Relaxed surfaces of ZrVIr (Amm2)

Miller indices refer to the conventional cell with roughly a = 8.2 Å, b = 5.3 Å, c = 9.2 Å. A slab's termination, or an adsorbate's site, needn't be the most stable one. Unless it was free, the lattice is the bulk crystal's, which may come from another functional.

A (011) slab (12 Ir, 12 V and 12 Zr atoms), relaxed in r2SCAN with the first 12 atoms held:
36
Lattice="5.308 0 0 0 8.1525 0 0 0 27.2894" pbc="T T F"
V 2.684 0 12.089
Zr 0.006 1.582 12.128
Zr 0.006 6.571 12.128
Ir 1.32 4.076 12.888
Ir 4.008 4.076 12.879
V 2.647 2.052 13.663
V 2.647 6.101 13.663
Ir 1.319 0 14.427
V 4.026 0 14.421
Zr 5.283 2.582 15.2
Ir 2.65 4.076 15.2
Zr 5.283 5.571 15.2
V 0.135 0 7.722
Zr 2.673 1.624 7.672
Zr 2.673 6.528 7.672
Ir 3.994 4.076 8.325
Ir 1.426 4.076 8.372
V 0.017 2.058 9.048
V 0.017 6.095 9.048
V 1.346 0 9.83
Ir 3.959 0 9.9
Zr 2.655 2.578 10.621
Ir 5.307 4.076 10.607
Zr 2.655 5.574 10.621
V 0.062 0 16.637
Zr 2.662 1.573 16.686
Zr 2.662 6.58 16.686
Ir 4.091 4.076 17.388
Ir 1.469 4.076 17.608
V 0.068 2.096 18.263
V 0.068 6.057 18.263
Ir 3.821 0 18.804
V 1.246 0 18.927
Zr 2.803 2.494 19.711
Zr 2.803 5.659 19.711
Ir 5.017 4.076 19.831

A (100) slab (8 Ir, 8 V and 8 Zr atoms), relaxed in r2SCAN with the first 8 atoms held:
24
Lattice="5.308 0 0 -2.667 4.5893 0 0 0 29.8107" pbc="T T F"
Zr 5.302 0.004 13.158
V -0.006 3.058 13.628
Zr 2.666 1.521 14.158
Ir -0.009 1.521 15.652
Ir -1.367 3.841 15.652
Ir 1.321 3.833 15.652
Zr 2.666 1.521 17.147
V -0.006 3.058 17.677
Ir 0.007 1.52 7.649
Ir 1.33 3.82 7.649
Ir -1.354 3.834 7.662
Zr 2.681 1.512 8.673
V 0.019 3.043 9.535
Zr -2.652 4.58 9.974
V 2.612 0.049 11.587
Ir 1.345 2.281 11.577
V 3.911 2.307 11.587
Zr 5.305 0.002 18.143
V 2.634 0.028 19.741
Ir 1.326 2.291 19.709
V 3.94 2.298 19.741
Zr 5.301 0.004 21.207
V -0.025 3.069 21.646
Zr 2.69 1.507 22.181

A (001) slab (12 Ir, 12 V and 12 Zr atoms), relaxed in r2SCAN with the first 12 atoms held:
36
Lattice="5.295 0 0 0 8.1525 0 0 0 27.3039" pbc="T T F"
Ir 2.648 4.076 12.101
Zr 0 2.582 12.153
Zr 0 5.571 12.153
V 1.302 0 12.854
V 3.993 0 12.854
V 2.648 2.052 13.672
V 2.648 6.101 13.672
Ir 1.314 4.076 14.435
Ir 3.981 4.076 14.435
Ir 2.648 0 15.203
Zr 0 1.582 15.195
Zr 0 6.571 15.195
Ir 0 4.076 7.48
Zr 2.648 2.581 7.607
Zr 2.648 5.572 7.607
V 1.45 0 8.355
V 3.845 0 8.355
V 0 2.075 9.044
V 0 6.077 9.044
Ir 1.325 4.076 9.83
Ir 3.97 4.076 9.83
Ir 0 0 10.636
Zr 2.648 1.58 10.593
Zr 2.648 6.573 10.593
Ir 0 4.076 16.706
Zr 2.648 2.579 16.755
Zr 2.648 5.574 16.755
V 1.4 0 17.427
V 3.895 0 17.427
V 0 2.06 18.307
V 0 6.093 18.307
Ir 1.365 4.076 18.98
Ir 3.93 4.076 18.98
Ir 0 0 19.588
Zr 2.648 1.623 19.679
Zr 2.648 6.529 19.679

A (102) slab (24 Ir, 24 V and 24 Zr atoms), relaxed in r2SCAN with the first 28 atoms held:
72
Lattice="5.295 0 0 0 18.722 0 0 0 27.1059" pbc="T T F"
Zr 0 5.726 11.507
Zr 2.648 15.087 11.507
Ir 0 2.813 11.593
Ir 2.648 12.174 11.593
V 0 0.278 11.966
V 2.648 9.639 11.966
Ir 2.648 7.099 12.291
Ir 0 16.46 12.291
Zr 2.648 4.089 12.373
Zr 0 13.45 12.373
Zr 0 8.481 13.061
Zr 2.648 17.842 13.061
Ir 1.334 1.666 13.626
Ir 3.961 1.666 13.626
Ir 1.314 11.027 13.626
Ir 3.981 11.027 13.626
V 0 3.804 13.956
V 2.648 13.165 13.956
V 1.345 5.993 14.252
V 3.95 5.993 14.252
V 1.302 15.354 14.252
V 3.993 15.354 14.252
Zr 2.648 8.586 14.911
Zr 0 17.947 14.911
Zr 2.648 3.465 15.513
Zr 0 12.826 15.513
Ir 2.648 0.552 15.599
Ir 0 9.913 15.599
Ir 0 14.847 7.648
Zr 0 17.428 7.652
V 0 12.008 8.022
V 2.648 2.425 8.143
Zr 2.648 15.485 8.327
Zr 0 6.122 8.531
Ir 2.648 18.674 8.494
Ir 0 9.623 8.66
Zr 2.648 10.742 9.103
Zr 0 1.401 9.152
Ir 1.331 3.904 9.562
Ir 3.964 3.904 9.562
Ir 1.335 13.246 9.572
Ir 3.96 13.246 9.572
V 2.648 5.99 9.971
V 0 15.386 9.95
V 1.323 8.157 10.224
V 3.972 8.157 10.224
V 1.32 17.595 10.286
V 3.975 17.595 10.286
Zr 2.648 1.477 10.941
Zr 0 10.877 10.91
V 0 7.403 15.918
V 2.648 16.79 15.964
Zr 0 1.878 16.325
Ir 0 4.842 16.305
Ir 2.648 14.238 16.293
Zr 2.648 11.213 16.515
Zr 2.648 6.203 16.992
Zr 0 15.663 17.016
Ir 1.383 8.663 17.597
Ir 3.912 8.663 17.597
Ir 1.304 18.17 17.666
Ir 3.991 18.17 17.666
V 2.648 1.692 17.912
V 0 10.889 17.876
V 1.274 13.14 18.143
V 4.021 13.14 18.143
V 1.313 3.689 18.187
V 3.982 3.689 18.187
Zr 0 6.581 18.697
Zr 2.648 15.963 18.773
Zr 0 1.246 19.252
Ir 0 14.753 19.436

A (111) slab (12 Ir, 12 V and 12 Zr atoms), relaxed in r2SCAN with the first 12 atoms held:
36
Lattice="5.308 0 0 2.667 9.3555 0 0 0 26.3629" pbc="T T F"
Zr 2.642 5.6 11.499
Ir 3.986 8.229 12.092
V 6.693 8.232 12.087
V 2.647 1.037 12.433
Ir 4.008 3.185 12.743
Ir 1.32 3.181 12.75
Zr 5.314 5.728 13.312
Zr 5.283 0.745 14.032
V 2.684 7.125 14.054
V 2.647 4.565 14.419
Ir 2.65 2.047 14.765
Zr 5.314 8.484 14.864
Zr 5.367 7.556 7.714
V 1.356 1.026 8.227
Ir 4.161 0.92 8.337
V 5.314 3.326 8.473
Ir 3.936 5.489 8.771
Ir 6.728 5.47 8.763
Zr 2.693 7.96 9.386
Zr 2.633 2.971 9.923
V 2.634 0.014 10.009
V 5.336 6.769 10.459
Ir 5.326 4.246 10.719
Zr 5.325 1.379 10.883
Zr 5.271 3.359 15.488
V 4.035 6.001 16.081
Ir 6.641 6.021 16.053
V 2.649 8.206 16.415
Ir 1.326 1.012 16.793
Ir 3.969 1.004 16.795
Zr 2.651 3.513 17.253
V 5.257 4.917 17.811
Zr 5.266 8.14 18.027
V 5.312 2.391 18.29
Zr 2.635 6.255 18.71
Ir 2.638 8.798 18.716

A (213) slab (20 Ir, 20 V and 20 Zr atoms), relaxed in r2SCAN with the first 18 atoms held:
60
Lattice="9.1787 0 0 0.015 9.7282 0 0 0 26.0994" pbc="T T F"
Zr 0.019 8.406 11.084
Zr 1.528 3.603 11.15
V 4.631 0.016 11.927
Ir 6.118 4.867 11.948
Zr 0.004 1.329 12.81
Zr 1.528 6.108 12.781
Ir 3.845 4.156 13.04
V 6.9 9.032 13.021
V 3.058 1.718 13.074
Ir 8.426 4.137 13.069
V 7.655 6.559 13.059
Ir 2.305 9.003 13.065
Zr 4.6 6.958 13.308
Zr 6.11 2.155 13.374
Ir 1.521 3.419 14.172
V 0.05 8.297 14.151
Zr 6.11 4.66 15.005
Zr 4.6 9.609 15.034
Ir 6.127 7.92 7.79
Zr 1.53 8.653 8.343
Zr 9.145 4.332 8.47
Ir 3.882 7.167 8.612
V 6.934 2.254 8.697
V 3.109 4.635 8.679
Ir 8.403 7.182 8.664
V 7.675 9.556 8.66
Zr 4.578 0.152 8.899
Ir 2.366 2.241 8.951
Zr 6.173 5.05 9.015
V 0.027 1.448 9.642
Ir 1.533 6.223 9.626
Zr 6.12 7.553 10.541
Zr 4.636 2.741 10.633
V 2.3 0.683 10.786
V 7.668 3.142 10.813
Ir 3.837 5.534 10.807
Ir 8.449 5.594 10.824
V 3.081 7.966 10.827
Ir 6.875 0.689 10.899
V 2.302 7.635 15.209
V 7.651 0.297 15.322
Ir 3.857 2.72 15.321
Ir 8.373 2.714 15.251
V 3.067 5.136 15.256
Ir 6.889 7.588 15.288
Zr 9.171 5.556 15.48
Zr 1.532 0.722 15.597
V 4.673 6.888 16.336
Ir 6.088 1.934 16.55
Zr 1.433 3.246 17.17
Zr 0.02 8.186 17.197
Ir 2.175 5.96 17.345
Ir 3.684 1.05 17.424
Ir 8.566 1.109 17.441
V 7.722 3.761 17.411
V 7.014 6.12 17.394
V 3.174 8.399 17.448
Zr 4.538 4.046 17.646
Zr 6.13 9.191 17.765
V 9.16 5.513 18.39

A (101) slab (16 Ir, 16 V and 16 Zr atoms), relaxed in r2SCAN with the first 18 atoms held:
48
Lattice="5.295 0 0 0 12.2933 0 0 0 26.9187" pbc="T T F"
Zr 0 3.994 11.365
Ir 2.648 -0.001 11.455
V 2.648 2.506 11.975
V 0 8.635 11.955
Ir 2.648 5.024 12.449
Zr 0 1.054 12.633
V 1.345 10.607 12.949
V 3.95 10.607 12.949
Zr 2.648 7.806 13.317
Zr 0 5.976 13.602
Ir 1.314 3.277 13.997
Ir 3.981 3.277 13.997
Zr 2.648 0.551 14.416
Ir 0 8.849 14.506
V 2.648 5.191 15.006
V 0 11.356 15.026
Ir 0 1.581 15.5
Zr 2.648 9.904 15.684
Zr 0 0.399 7.619
Ir 1.334 10.3 8.014
Ir 3.961 10.3 8.014
Zr 2.648 7.574 8.368
Ir 0 3.481 8.782
V 0 6.004 8.917
V 2.648 12.041 8.975
Ir 0 8.43 9.263
Zr 2.648 4.498 9.576
V 1.328 1.705 9.866
V 3.967 1.705 9.866
Zr 0 11.216 10.317
Zr 2.648 9.394 10.604
Ir 1.337 6.703 10.889
Ir 3.958 6.703 10.889
V 1.281 7.2 16.013
V 4.014 7.2 16.013
Zr 0 4.402 16.379
Zr 2.648 2.541 16.624
Ir 1.328 12.132 17.074
Ir 3.967 12.132 17.074
Ir 2.648 5.4 17.561
Zr 0 9.615 17.58
V 2.648 7.944 17.941
V 0 1.871 17.973
Ir 2.648 10.236 18.445
Zr 0 6.505 18.594
V 1.351 3.643 18.899
V 3.944 3.643 18.899
Zr 2.648 0.87 19.193

A (302) slab (20 Ir, 20 V and 20 Zr atoms), relaxed in r2SCAN with the first 19 atoms held:
60
Lattice="5.295 0 0 -2.6475 16.0297 0 0 0 26.4966" pbc="T T F"
V 1.302 2.021 11.191
V 3.993 2.021 11.191
Zr 2.648 4.772 11.403
Ir 0 8.704 11.977
V 2.648 12.343 12.18
Ir 2.648 -0.001 12.385
Zr 0 3.938 13.057
Ir 1.334 6.694 13.165
Ir 3.961 6.694 13.165
Zr 2.648 9.419 13.291
V 2.648 2.361 13.373
Zr 0 11.27 13.359
V -1.302 14.09 13.53
V 1.302 14.09 13.53
Zr 0 0.81 13.743
Ir 2.648 4.743 14.317
V 0 8.382 14.519
Ir 2.648 12.067 14.725
Zr 0 16.007 15.397
V 0 4.252 7.733
Ir 2.648 7.923 8.147
Zr 0 11.965 8.473
Zr 0 1.207 8.609
Ir -1.31 14.699 8.639
Ir 1.31 14.699 8.639
Zr 2.648 3.156 8.739
V 2.648 10.348 8.715
V 1.307 5.907 8.877
V 3.988 5.907 8.877
Zr 0 8.721 9.068
Ir 2.648 12.645 9.499
V 2.648 0.301 9.825
Ir 0 3.897 10.093
Zr 2.648 7.926 10.74
Ir -1.307 10.66 10.779
Ir 1.307 10.66 10.779
V 0 6.315 11.004
Zr 0 13.396 10.982
Zr 2.648 15.238 11.039
Ir 1.325 2.726 15.544
Ir 3.97 2.726 15.544
Zr 0 5.477 15.622
Zr 2.648 7.333 15.705
V 2.648 14.458 15.729
V -1.371 10.146 15.878
V 1.371 10.146 15.878
Zr 0 12.897 16.067
V 2.648 4.557 16.835
Ir 0 0.876 16.947
Ir 0 8.105 17.055
Ir -1.313 14.757 17.737
Ir 1.313 14.757 17.737
Zr 2.648 1.363 17.821
Zr 0 3.396 17.922
V 0 10.545 17.909
Zr 2.648 12.187 17.861
V 1.34 6.208 18.063
V 3.955 6.208 18.063
Zr 2.648 8.973 18.293
Ir 0 12.681 18.798

A (010) slab (16 Ir, 16 V and 16 Zr atoms), relaxed in r2SCAN:
48
Lattice="8.1525 0 0 0 9.2012 0 0 0 25.6326" pbc="T T F"
Ir 4.076 8.799 7.751
V 0 7.062 7.857
Zr 2.523 1.399 8.897
Zr 5.63 1.399 8.897
Zr 1.604 4.714 8.94
Zr 6.548 4.714 8.94
Ir 4.076 6.091 8.936
V 2.096 7.602 8.915
V 6.057 7.602 8.915
Ir 0 0.032 9.123
Ir 4.076 3.711 9.905
V 0 2.245 10.127
V 0 6.827 10.3
Ir 4.076 8.328 10.325
V 2.07 3.051 11.405
V 6.082 3.051 11.405
Ir 4.076 1.472 11.465
Ir 0 4.586 11.488
Zr 2.575 6.153 11.557
Zr 5.578 6.153 11.557
Zr 1.571 9.154 11.55
Zr 6.582 9.154 11.55
Ir 4.076 3.863 12.677
V 0 2.256 12.786
V 0 6.857 12.847
Ir 4.076 8.463 12.956
Zr 2.575 1.553 14.075
Zr 5.578 1.553 14.075
Zr 1.571 4.553 14.083
Zr 6.582 4.553 14.083
Ir 0 9.187 14.144
Ir 4.076 6.073 14.167
V 2.07 7.651 14.228
V 6.082 7.651 14.228
V 0 2.226 15.333
Ir 4.076 3.727 15.308
V 0 6.845 15.506
Ir 4.076 8.312 15.728
Ir 0 4.632 16.509
Zr 1.604 0.114 16.693
Zr 6.548 0.114 16.693
Ir 4.076 1.49 16.697
V 2.096 3.002 16.717
V 6.057 3.002 16.717
Zr 2.523 6 16.735
Zr 5.63 6 16.735
V 0 2.461 17.776
Ir 4.076 4.198 17.882

A (211) slab (16 Ir, 16 V and 16 Zr atoms), relaxed in r2SCAN with the first 18 atoms held:
48
Lattice="5.308 0 0 0.0259 12.2765 0 0 0 27.0554" pbc="T T F"
Zr 2.642 2.852 11.361
Zr 0.006 1.053 11.62
Ir 1.345 10.56 11.965
V 4.052 10.565 11.961
Zr 2.673 7.797 12.303
Ir 0.009 3.844 12.478
V 2.647 0.217 12.991
V 5.314 6.338 12.971
V 0.043 8.877 13.46
Zr 2.642 4.836 13.595
Ir 1.32 2.141 13.99
Ir 4.008 2.148 13.985
Zr 5.309 11.697 14.409
Zr 2.673 9.898 14.668
V 1.385 7.133 15.008
Ir 3.986 7.129 15.012
Zr 5.314 4.366 15.351
Ir 2.65 0.413 15.525
Zr 2.706 11.567 7.662
Ir 4.019 9.215 7.985
Ir 1.247 9.165 8.064
Zr 0.041 6.408 8.495
Zr 2.715 4.401 8.674
Ir 3.936 1.623 9.041
V 1.203 1.659 8.979
Ir 2.696 7.219 9.194
Zr 0.029 11.211 9.359
V 0.078 3.579 9.905
V 2.68 9.726 9.942
V 2.631 0.064 10.413
Zr 5.307 8.3 10.625
Ir 4.024 5.552 10.839
Ir 1.382 5.564 10.879
V 2.668 2.928 16.012
V 5.308 9.05 16.072
Zr 5.269 1.378 16.566
V 2.708 5.523 16.588
Ir 1.343 10.985 17.046
Ir 4.008 10.972 17.046
Zr 2.634 8.46 17.591
Zr 5.308 6.467 17.687
Ir 1.321 3.605 17.974
V 4.077 3.683 17.971
Zr 2.658 0.906 18.291
Ir 5.307 9.006 18.445
V 2.574 5.513 18.865
V 0.05 12.101 19.07
V 0.021 1.632 19.371

A (120) slab (20 Ir, 20 V and 20 Zr atoms), relaxed in r2SCAN with the first 24 atoms held:
60
Lattice="9.2012 0 0 4.6006 8.5716 0 0 0 27.149" pbc="T T F"
Ir 4.599 0 11.297
Ir 5.367 4.289 11.288
Ir 9.968 4.283 11.307
Zr 9.208 1.504 11.786
V 6.131 1.951 11.931
Zr 3.049 2.456 12.095
V 6.948 8.169 12.536
Ir 7.702 3.877 12.556
V 11.549 8.156 12.577
Zr 3.049 5.298 13.018
V 6.131 5.803 13.182
Zr 9.208 6.25 13.327
Ir 5.367 3.465 13.825
Ir 9.968 3.471 13.806
Ir 4.599 7.754 13.815
Zr 4.608 0.687 14.304
V 1.53 1.134 14.449
Zr 7.649 1.638 14.613
Ir 3.101 3.059 15.074
V 6.948 7.338 15.095
V 11.549 7.352 15.054
Zr 7.649 4.48 15.536
V 10.732 4.985 15.7
Zr 4.608 5.432 15.845
V 6.956 1.056 7.804
V 2.231 1.151 7.782
Ir 7.674 5.617 7.769
Zr 12.234 6.642 8.131
V 6.138 7.498 8.218
Zr 9.173 7.899 8.38
Ir 5.387 5.247 8.817
Ir 9.937 5.249 8.78
Ir 9.129 0.753 8.891
Zr 4.593 2.372 9.28
V 1.515 2.774 9.408
Zr 7.673 3.218 9.523
V 6.88 0.377 9.98
Ir 3.093 4.636 10.016
V 2.36 0.406 10.094
Zr 7.642 6.093 10.507
V 10.732 6.583 10.694
Zr 4.603 7.059 10.835
Ir 9.218 6.931 16.294
Ir 5.396 2.735 16.37
Ir 9.952 2.681 16.365
Zr 4.594 8.465 16.751
V 6.143 0.328 16.923
Zr 3.057 0.829 17.088
V 6.953 6.538 17.504
V 11.564 6.521 17.618
Ir 7.684 2.237 17.73
Zr 3.101 3.687 18.08
V 6.049 4.201 18.258
Zr 9.198 4.481 18.277
Ir 4.566 6.229 18.579
Ir 5.244 1.534 18.836
Ir 0.898 1.577 18.805
Zr 9.282 7.588 19.115
V 6.177 7.963 19.268
Zr 7.712 0.288 19.495

A (113) slab (20 Ir, 20 V and 20 Zr atoms), relaxed in r2SCAN with the first 24 atoms held:
60
Lattice="9.1787 0 0 4.5969 8.5736 0 0 0 27.2196" pbc="T T F"
V 4.631 0.009 11.306
Ir 3.845 4.296 11.306
Ir 8.426 4.285 11.339
Zr 9.182 1.506 11.818
V 3.058 1.95 11.972
Zr 6.11 2.45 12.149
V 11.482 8.179 12.547
Ir 10.7 3.878 12.592
Ir 6.887 8.162 12.597
Zr 6.11 5.292 13.074
V 12.237 5.8 13.226
Zr 9.182 6.25 13.363
Ir 8.427 3.474 13.83
V 4.631 7.761 13.829
Ir 3.829 3.464 13.863
Zr 4.585 0.684 14.342
V 7.64 1.128 14.496
Zr 1.513 1.629 14.672
Ir 6.103 3.056 15.115
Ir 11.469 7.341 15.121
V 6.885 7.357 15.071
Zr 10.692 4.47 15.598
V 7.64 4.979 15.749
Zr 4.585 5.428 15.886
V 7.123 1.233 7.723
Ir 10.711 5.776 7.799
Ir 2.527 1.171 7.925
Zr 6.129 6.631 8.144
V 12.298 7.615 8.2
Zr 9.251 7.95 8.405
V 9.234 0.77 8.848
Ir 8.465 5.242 8.787
Ir 3.807 5.312 8.839
Zr 4.637 2.461 9.285
V 7.697 2.789 9.421
Zr 10.696 3.219 9.525
Ir 6.118 4.668 10.038
V 2.293 0.367 10.053
Ir 6.867 0.429 10.201
Zr 10.718 6.099 10.541
V 7.669 6.591 10.705
Zr 4.593 7.081 10.861
V 9.214 6.919 16.308
Ir 3.798 2.698 16.373
Ir 8.437 2.677 16.385
Zr 4.587 8.435 16.823
V 3.062 0.311 16.96
Zr 6.082 0.8 17.154
V 11.495 6.521 17.624
Ir 6.888 6.504 17.683
Ir 1.511 2.243 17.767
Zr 6.083 3.685 18.106
V 3.131 4.159 18.253
Zr 9.148 4.524 18.319
V 4.662 6.25 18.711
Ir 8.275 1.705 18.847
Ir 3.959 1.56 18.868
Zr 9.053 7.579 19.157
V 12.261 8.089 19.335
Zr 1.451 0.329 19.553

A (013) slab (16 Ir, 16 V and 16 Zr atoms), relaxed in r2SCAN with the first 20 atoms held:
48
Lattice="8.1525 0 0 0 9.1787 0 0 0 25.6725" pbc="T T F"
Zr 2.582 3.069 11.548
Zr 5.571 3.069 11.548
V 0 4.547 11.502
V 2.052 6.121 11.535
V 6.101 6.121 11.535
Ir 4.076 7.658 11.528
Zr 1.582 9.175 11.526
Zr 6.571 9.175 11.526
Ir 4.076 0.752 12.83
V 0 2.293 12.808
Ir 4.076 5.35 12.865
Ir 0 6.889 12.861
V 2.052 1.539 14.189
V 6.101 1.539 14.189
Ir 4.076 3.076 14.182
Zr 1.582 4.593 14.18
Zr 6.571 4.593 14.18
Zr 2.582 7.666 14.202
Zr 5.571 7.666 14.202
V 0 9.144 14.156
Ir 4.076 0.34 7.707
V 0 2.146 7.759
V 2.051 1.489 8.862
V 6.101 1.489 8.862
Ir 4.076 3.066 8.972
Zr 1.608 4.451 8.959
Zr 6.545 4.451 8.959
Zr 2.581 7.71 8.97
Zr 5.572 7.71 8.97
V 0 9.161 8.951
Ir 4.076 5.399 10.036
V 0 6.903 10.127
Ir 4.076 0.817 10.271
Ir 0 2.298 10.326
V 0 6.889 15.329
Ir 4.076 5.4 15.428
Ir 0 2.296 15.599
Ir 4.076 0.863 15.727
V 0 4.525 16.664
Ir 4.076 7.665 16.729
Zr 1.574 9.119 16.674
Zr 6.579 9.119 16.674
Zr 2.559 3.136 16.754
Zr 5.593 3.136 16.754
V 2.123 6.119 16.851
V 6.03 6.119 16.851
Ir 0 6.782 17.816
Ir 4.076 4.911 18.002
